Relaxed structures: amorphous Zr50La40Hf10 oxide

A learned potential made each cell by melting and quenching, and DFT then relaxed it at 0 K.

A cell of the glass, with its volume free (Hf4La14O65Zr18), relaxed in r2SCAN+rVV10:
101
Lattice="11.2537 0 0 0 11.2537 0 0 0 11.2537" pbc="T T T"
La 9.348 4.089 0.019
O 1.157 6.676 0.092
O 8.712 1.656 0.171
O 4.577 1.047 0.302
O 3.77 9.534 0.446
Zr 10.585 7.684 0.503
O 8.579 8.194 0.523
Zr 2.581 7.948 0.939
Hf 5.519 10.643 1.042
O 0.918 9.329 1.061
O 7.718 10.601 1.2
O 10.238 5.808 1.34
O 3.053 3.732 1.442
O 3.785 6.424 1.472
O 1.407 0.619 1.648
Zr 1.331 2.613 1.644
La 5.4 2.853 1.63
La 6.128 6.779 1.558
O 7.932 3.622 1.952
O 10.739 2.937 2.195
O 6.174 0.817 2.444
O 5.639 9.066 2.445
La 8.878 1.47 2.515
O 10.466 8.096 2.498
La 8.399 9.056 2.937
Hf 1.264 10.317 2.912
O 5.694 4.829 3.014
O 2.372 8.522 2.965
O 8.047 6.582 3.122
Zr 10.457 6.233 3.301
O 10.478 10.6 3.264
O 0.948 5.363 3.549
O 3.268 11.001 3.474
La 3.271 5.24 3.619
O 1.999 2.737 3.686
Zr 7.644 4.63 3.696
Zr 4.132 9.06 4.033
O 7.297 2.618 4.343
Zr 6.283 0.528 4.448
O 4.538 7.154 4.404
O 4.732 2.063 4.457
O 8.173 10.932 4.453
O 9.557 4.881 4.639
O 1.085 0.234 4.788
Zr 2.878 1.282 4.845
O 10.683 7.445 5.042
La 0.206 3.485 5.106
O 5.519 10.057 5.13
O 9.94 1.742 5.176
Zr 10.339 11.104 5.28
O 2.654 9.119 5.565
Zr 5.882 3.187 5.838
O 4.319 4.513 5.77
O 7.047 4.898 5.761
O 7.612 8.002 6.033
Zr 1.143 7.76 6.079
O 2.018 5.923 6.16
O 6.538 1.156 6.357
O 2.021 2.904 6.525
La 5.537 6.781 6.51
O 3.535 0.52 6.616
La 9.057 6.408 6.604
O 0.309 9.813 6.647
La 7.038 10.038 7.102
O 9.301 10.973 7.098
Hf 3.024 4.55 7.333
Zr 2.365 10.351 7.325
La 8.604 2.119 7.527
O 10.761 3.141 7.626
O 10.958 7.474 7.666
O 5.233 8.729 7.845
O 6.013 3.154 7.851
O 2.139 8.274 7.903
O 7.289 6.327 8.327
O 1.099 0.512 8.359
O 4.537 5.44 8.423
Zr 10.35 9.65 8.38
Zr 1.114 2.523 8.596
O 1.573 5.096 8.811
O 3.137 3.007 8.857
O 8.487 9.013 8.88
O 7.349 0.77 8.953
La 4.924 1.342 9.237
O 8.291 3.732 9.164
Zr 6.494 4.621 9.25
Zr 1.093 7.083 9.212
O 3.333 10.533 9.157
Zr 4.572 8.839 9.712
O 0.29 8.875 9.912
O 10.156 11.018 9.908
O 9.921 6.626 10.004
Hf 7.981 7.324 10.02
O 3.114 7.44 10.14
O 6.025 10.372 10.355
La 3.216 4.868 10.646
O 5.984 7.69 10.615
Zr 8.248 11.197 10.551
O 0.995 2.517 10.729
O 5.318 3.69 10.656
La 1.388 10.992 10.693
O 7.415 5.55 10.989

A cell of the glass, with its volume free (Hf3La14O63Zr18), relaxed in r2SCAN+rVV10:
98
Lattice="11.1466 0 0 0 11.1466 0 0 0 11.1466" pbc="T T T"
O 10.062 3.463 0.041
O 5.342 6.23 0.097
O 4.841 1.167 0.217
Hf 9.559 5.639 0.157
O 2.78 6.298 0.351
O 10.859 9.761 0.409
O 4.89 3.805 0.68
La 3.284 10.593 0.793
O 9.278 1.07 0.915
O 7.385 2.77 0.874
O 5.063 9.023 0.904
O 1.753 3.727 1.028
O 7.789 6.672 1.029
La 6.821 0.074 1.175
Hf 11.13 0.495 1.35
Zr 6.623 4.8 1.251
O 0.063 6.463 1.307
Zr 4.211 7.348 1.432
O 2.071 8.603 1.499
O 8.815 4.736 2.015
Zr 1.811 5.345 2.053
O 1.953 0.77 2.269
Hf 0.117 8.392 2.301
Zr 9.065 2.694 2.365
La 4.238 2.393 2.513
O 4.763 0.12 2.618
O 5.757 6.525 2.603
Zr 7.457 7.779 2.721
O 10.722 1.669 3.017
O 9.402 7.985 2.965
O 7.073 9.69 3.03
O 11.077 10.272 3.032
O 3.23 6.772 3.134
O 7.686 1.363 3.218
O 6.179 3.894 3.243
O 3.165 4.269 3.429
O 0.501 4.597 3.423
O 0.68 7.347 3.869
Zr 1.299 0.382 4.15
La 9.725 5.691 4.262
O 8.904 3.437 4.398
La 8.928 10.672 4.395
O 2.516 9.932 4.458
La 5.198 10.198 4.589
La 5.12 5.733 4.706
O 7.425 6.99 4.666
Zr 7.02 2.642 4.807
Zr 2.438 7.836 4.776
O 5.21 1.634 4.938
Zr 1.718 4.098 4.892
O 2.108 2.071 5.063
O 4.372 7.992 5.442
O 10.938 0.299 5.567
O 2.547 5.738 5.725
O 7.195 9.668 5.84
O 9.741 9.104 5.928
O 8.081 1.291 6.058
O 0.108 4.275 6.11
O 6.435 4.059 6.219
O 9.643 6.55 6.381
O 1.508 8.253 6.536
Zr 8.131 7.897 6.556
La 3.708 1.554 6.774
La 10.232 2.299 6.801
Zr 0.154 9.771 6.962
O 4.861 10.779 7.036
O 1.98 11.001 7.191
La 0.459 6.163 7.52
La 7.079 0.058 7.758
O 7.297 6.424 7.817
La 3.519 8.932 7.855
Zr 7.072 4.452 8.145
O 8.813 3.317 8.357
O 8.097 9.098 8.371
O 0.772 2.481 8.523
O 10.71 11.071 8.49
O 10.937 8.559 8.567
O 2.374 6.874 8.782
O 5.188 4.56 8.858
O 4.874 7.604 9.027
Zr 1.47 0.549 9.091
O 3.391 1.449 9.052
O 6.468 2.368 9.149
O 8.451 0.52 9.647
O 2.867 4.024 9.734
Zr 3.879 5.878 9.716
O 2.312 9.905 9.796
O 0.096 5.353 9.858
Zr 9.448 9.694 9.882
Zr 4.649 2.736 10.08
La 6.989 7.548 10.057
Zr 8.448 2.456 10.278
Zr 0.939 3.522 10.312
O 7.781 4.837 10.357
O 9.557 7.458 10.404
La 1.005 7.785 10.465
O 0.992 1.311 10.945
O 7.857 9.505 11.132

A cell of the glass, with its volume free (Hf4La14O63Zr17), relaxed in r2SCAN+rVV10:
98
Lattice="11.1637 0 0 0 11.1637 0 0 0 11.1637" pbc="T T T"
Zr 9.709 5.28 0.034
La 1.451 10.967 0.046
O 1.93 8.551 0.246
O 8.514 1.873 0.288
O 10.769 3.426 0.256
O 0.516 5.927 0.398
La 6.439 6.503 0.383
O 4.877 3.97 0.586
O 7.517 8.634 0.838
Zr 6.772 3.102 0.912
O 5.881 1.106 1.214
O 4.348 6.947 1.162
Hf 1.361 4.167 1.265
Zr 3.623 8.883 1.496
O 3.094 10.958 1.534
O 11.064 0.69 1.735
Zr 9.847 2.272 1.778
O 9.542 5.933 1.912
La 0.304 7.531 2.072
O 2.846 3.142 2.235
Zr 4.085 4.944 2.338
O 2.208 5.691 2.266
O 6.259 5.017 2.371
O 8.152 3.169 2.595
La 7.086 10.171 2.573
O 0.043 3.6 2.778
O 8.646 0.662 2.865
O 2.155 8.782 2.982
O 4.886 9.545 3.015
O 9.945 9.227 3.114
La 3.997 1.097 3.209
Zr 10.413 11.074 3.671
O 6.145 1.005 3.994
O 5.033 6.94 4.014
O 1.233 0.297 4.146
La 9.615 4.965 4.15
O 4.545 4.192 4.194
O 0.204 6.679 4.182
Hf 7.766 2.003 4.35
Hf 6.3 5.421 4.412
O 7.944 6.538 4.363
O 9.948 1.971 4.519
La 1.123 2.809 4.782
Zr 2.013 9.644 4.762
O 6.929 9.331 4.929
Zr 4.944 8.637 4.994
O 7.52 3.882 5.118
La 9.231 8.281 5.172
O 3.752 10.466 5.376
O 3.252 2.233 5.45
O 9.513 10.722 5.48
O 2.875 7.906 5.589
O 0.435 8.927 5.793
O 2.105 4.977 5.862
Zr 1.167 6.781 5.971
Zr 3.902 4.01 6.262
O 10.159 6.256 6.273
O 7.803 1.532 6.367
O 5.46 5.413 6.387
O 10.873 3.294 6.548
Zr 9.935 1.453 6.662
O 0.761 0.805 6.977
O 5.442 8.471 7.041
La 7.271 10.441 7.089
La 3.314 0.908 7.431
O 5.038 2.782 7.547
La 7.22 3.479 7.912
O 7.803 5.819 7.898
O 9.001 8.524 7.878
Zr 5.879 6.602 8.042
O 0.641 7.324 8.033
La 0.152 9.809 8.018
O 9.363 11.131 8.018
O 2.789 3.557 8.081
Hf 9.658 6.584 8.164
O 5.259 10.914 8.349
O 9.28 2.418 8.566
O 2.541 9.974 8.658
La 0.561 3.217 8.835
O 3.917 7.166 8.821
Zr 4.354 9.127 8.911
O 5.475 5.039 9.246
O 10.591 5.154 9.231
O 6.494 8.015 9.453
Zr 4.198 3.45 9.725
O 0.206 1.097 9.801
Zr 9.342 0.829 9.897
O 3.688 1.425 9.948
La 1.938 6.618 9.902
O 7.447 10.862 9.913
O 6.18 2.435 10.035
Zr 8.299 8.935 10.201
O 9.118 7.043 10.26
O 10.065 9.98 10.383
Zr 5.509 0.523 10.46
O 2.38 4.21 10.598
O 4.652 9.721 10.855
O 7.786 4.545 11.076

A cell of the glass, with its volume free (Hf3La14O63Zr18), relaxed in r2SCAN+rVV10:
98
Lattice="11.2111 0 0 0 11.2111 0 0 0 11.2111" pbc="T T T"
Zr 2.614 0.747 0.27
O 8.495 5.374 0.406
O 1.324 6.638 0.506
O 3.789 2.256 0.597
O 1.147 9.482 0.676
La 10.358 1.007 0.766
O 6.192 8.402 0.808
O 5.705 3.824 0.882
O 8.429 2.451 0.997
Zr 0.879 4.684 0.969
La 6.314 6.079 0.999
O 9.664 9.838 1.083
Hf 11.136 7.997 1.227
La 6.458 1.339 1.364
O 3.909 10.724 1.404
O 3.771 5.765 1.634
O 10.832 3.189 1.805
O 1.428 0.649 1.86
Zr 9.001 4.118 1.866
Zr 4.109 3.72 2.174
O 10.695 5.847 2.226
O 2.091 3.653 2.299
Zr 2.364 9.705 2.361
O 7.079 10.565 2.52
Zr 5.931 8.895 2.819
O 1.56 7.768 2.884
O 3.9 8.491 2.855
Zr 8.957 9.887 3.044
O 5.148 2.341 3.233
O 7.518 4.634 3.207
O 10.472 8.507 3.183
O 10.156 0.486 3.258
O 5.642 6.774 3.336
O 7.81 8.13 3.35
Zr 3.386 6.619 3.551
O 7.622 1.777 3.749
La 0.936 2.133 3.718
Zr 11.109 6.795 4.089
O 2.203 10.663 4.146
O 4.089 4.583 4.229
Zr 7.326 6.409 4.505
La 4.348 0.554 4.615
O 1.623 5.92 4.641
O 5.388 9.658 4.696
O 10.239 2.937 4.764
Hf 6.611 3.142 4.768
Zr 9.156 1.188 4.992
O 9.355 6.269 5.044
O 8.917 10.273 5.075
O 2.585 2.049 5.518
O 3.73 7.091 5.628
O 7.071 4.848 5.833
O 5.168 2.401 5.932
O 0.238 7.824 5.939
La 0.79 10.141 5.892
Zr 3.549 3.784 6.105
O 6.729 7.591 6.078
O 7.934 2.297 6.286
Zr 4.653 8.805 6.449
O 10.494 0.682 6.523
La 9.479 4.248 6.651
Zr 1.905 6.821 6.669
La 8.796 8.715 6.819
O 4.309 10.84 6.783
O 1.889 4.754 6.92
O 2.504 8.778 7.087
O 4.644 4.55 7.609
O 1.553 0.017 7.815
La 6.314 6.109 7.969
O 7.599 10.209 8.046
Zr 3.399 0.894 8.056
O 11.006 2.888 8.146
O 10.765 5.642 8.126
O 5.204 8.285 8.25
O 2.694 2.752 8.434
O 10.599 9.77 8.449
Hf 11.025 0.898 8.494
La 7.374 1.167 8.473
O 8.152 4.651 8.68
Zr 1.105 4.285 8.807
O 2.079 6.635 8.835
O 8.281 7.401 8.857
O 5.151 1.503 8.961
La 1.507 9.16 9.351
O 9.417 0.735 9.681
Zr 9.445 5.857 9.717
La 4.555 3.56 9.831
O 3.264 10.94 9.763
La 8.747 9.505 10.122
O 5.046 5.927 10.191
La 5.235 9.612 10.227
O 0.885 1.033 10.322
O 10.961 4.502 10.506
O 2.361 4.431 10.579
Zr 3.109 6.494 10.656
O 10.211 7.605 10.726
O 3.322 8.399 10.738
O 6.911 11.196 10.709

A cell of the glass, with its volume free (Hf4La14O63Zr17), relaxed in r2SCAN+rVV10:
98
Lattice="11.0328 0 0 0 11.0328 0 0 0 11.0328" pbc="T T T"
O 5.433 2.072 0.035
O 7.16 5.981 0.148
O 4.688 6.35 0.112
Zr 4.943 4.184 0.364
O 2.982 10 0.458
Zr 8.554 4.232 0.671
O 0.755 0.82 0.786
O 0.931 5.168 0.752
O 10.564 7.391 0.76
La 6.699 10.727 0.816
O 5.08 8.883 1.018
La 0.712 9.5 0.999
O 9.835 2.786 1.136
O 8.819 0.106 1.336
O 7.668 8.532 1.354
La 1.511 3.038 1.509
Zr 6.119 7.214 1.602
O 6.684 3.804 1.813
O 3.934 4.084 2.097
O 9.278 5.162 2.318
Zr 0.059 6.211 2.413
O 3.263 1.224 2.54
O 5.775 0.478 2.78
O 1.586 7.644 2.901
La 3.883 9.758 2.885
Zr 4.882 2.37 2.956
La 9.869 1.16 3.154
O 4.602 7.315 3.162
O 7.114 6.779 3.289
O 1.161 4.843 3.38
O 10.861 9.784 3.375
O 0.68 2.378 3.52
La 8.623 8.776 3.544
O 6.199 9.306 3.912
La 7.665 4.614 4.012
La 3.23 5.623 4.021
O 10.197 7.099 4.074
O 6.318 2.296 4.499
O 3.746 3.112 4.502
Zr 0.779 8.394 4.702
O 8.41 0.09 4.786
La 2.2 1.238 4.803
O 2.355 9.699 4.848
Zr 6.325 0.1 4.906
O 9.068 2.922 4.927
Zr 5.782 7.524 4.994
O 5.697 5.431 5.146
O 4.352 0.165 5.267
La 0.125 4.03 5.438
O 1.432 6.464 5.641
O 7.726 7.646 5.618
O 10.907 1.231 5.753
O 3.875 7.63 5.867
La 5.193 3.361 6.307
O 10.464 8.743 6.309
Zr 8.863 1.466 6.43
O 5.653 9.301 6.52
O 9.521 5.303 6.669
Hf 3.52 9.778 6.691
O 1.775 2.982 6.78
O 6.943 0.577 6.924
Zr 9.13 7.289 6.916
O 2.419 0.391 7.061
O 3.627 4.929 7.085
Zr 2.599 6.745 7.288
O 7.375 3.099 7.489
O 1.897 8.701 7.508
Zr 0.698 1.346 7.675
O 10.05 2.846 7.718
O 9.89 0.227 7.886
O 8.4 8.924 8.103
Zr 6.628 9.852 8.198
O 7.711 6.186 8.316
Hf 10.904 9.439 8.321
O 4.418 2.271 8.355
Hf 8.814 4.304 8.351
Zr 2.711 3.719 8.536
O 4.193 7.162 8.65
O 1.604 5.444 8.661
O 10.523 7.41 8.705
O 4.271 9.994 8.851
O 1.071 10.848 9.133
Hf 6.323 2.22 9.221
O 1.297 2.417 9.328
Zr 5.916 6.323 9.307
O 5.697 4.324 9.402
O 7.039 0.337 9.579
O 6.293 8.384 9.731
O 8.079 3.021 10
La 3.002 0.805 10.11
O 9.663 5.155 10.078
Zr 0.597 6.296 10.217
O 10.12 9.658 10.226
Zr 3.896 8.477 10.335
O 1.972 7.78 10.418
La 8.683 7.772 10.354
La 9.903 1.073 10.46
O 3.225 3.561 10.563

A cell of the glass, with its volume free (Hf3La14O63Zr18), relaxed in r2SCAN+rVV10:
98
Lattice="11.1628 0 0 0 11.1628 0 0 0 11.1628" pbc="T T T"
La 3.055 3.697 0.199
O 6.587 7.363 0.301
O 1.606 9.191 0.263
Zr 1.782 7.133 0.49
O 9.093 8.274 0.699
Zr 7.415 9.5 0.85
O 8.861 10.839 0.795
Zr 10.778 9.489 1.027
O 6.817 3.504 1.062
Zr 2.681 10.747 1.131
O 5.954 11.046 1.132
O 9.878 2.327 1.19
Zr 6.164 5.469 1.23
O 3.814 7.474 1.152
O 1.733 5.249 1.324
O 8.237 5.584 1.463
O 3.036 1.523 1.684
O 0.38 7.572 1.969
O 0.762 10.959 2.019
O 4.451 4.282 2.208
La 5.384 1.881 2.376
La 0.774 2.069 2.552
O 3.588 9.819 2.648
O 6.813 8.94 2.733
La 8.509 3.331 2.795
O 9.856 9.407 2.818
Zr 4.738 7.984 2.916
O 6.026 6.328 3.084
La 8.931 7.146 3.107
O 7.569 0.94 3.345
O 10.103 4.918 3.518
La 1.256 5.937 3.453
O 3.497 6.727 3.916
O 6.245 3.484 4.219
Zr 4.794 4.869 4.172
Zr 6.985 10.493 4.242
O 5.143 0.45 4.251
O 2.092 0.962 4.27
O 1.36 3.671 4.325
Zr 10.701 10.254 4.339
O 10.409 1.036 4.459
O 1.453 9.496 4.536
O 5.133 9.052 4.728
Zr 3.361 10.492 4.683
O 8.712 9.366 4.946
O 10.927 7.34 5.099
O 8.492 6.369 5.44
O 3.794 3.595 5.573
Zr 2.133 2.342 5.745
La 10.497 4.812 5.835
O 5.313 5.96 5.818
O 7.237 0.067 6.223
O 8.584 3.49 6.246
Hf 1.262 8.285 6.199
O 3.548 0.636 6.267
La 5.604 1.846 6.3
Hf 9.167 8.001 6.401
O 3.152 9.057 6.355
O 10.725 9.597 6.425
Zr 5.024 7.938 6.535
La 9.501 1.486 6.731
O 0.363 2.818 6.709
O 1.831 6.37 6.752
O 7.056 8.292 6.776
La 7.207 5.243 7.089
O 10.164 6.35 7.722
La 3.626 4.788 7.758
O 2.773 2.441 7.873
O 0.753 0.402 8.04
O 5.74 3.547 8.03
Zr 7.137 10.044 8
O 5.05 9.215 8.101
O 5.084 6.567 8.16
O 1.064 8.589 8.246
La 3.073 10.771 8.243
O 5.671 0.491 8.336
O 8.99 8.648 8.382
O 8.889 0.002 8.46
Zr 10.653 10.006 8.597
Zr 0.854 6.424 8.693
Hf 0.92 2.457 8.842
O 1.36 4.476 8.952
O 10.088 2.349 9.117
O 7.72 4.885 9.401
O 2.654 6.645 9.812
Zr 6.436 3.467 10.011
La 4.799 7.778 10.062
O 6.763 9.769 10.06
O 7.442 1.671 10.279
Zr 5.632 0.439 10.383
La 8.901 6.562 10.41
O 0.037 6.963 10.444
O 10.793 10.714 10.436
O 3.787 10.614 10.507
O 5.096 4.993 10.646
Zr 9.408 1.251 10.721
O 1.438 2.126 10.711
O 4.834 2.247 10.709
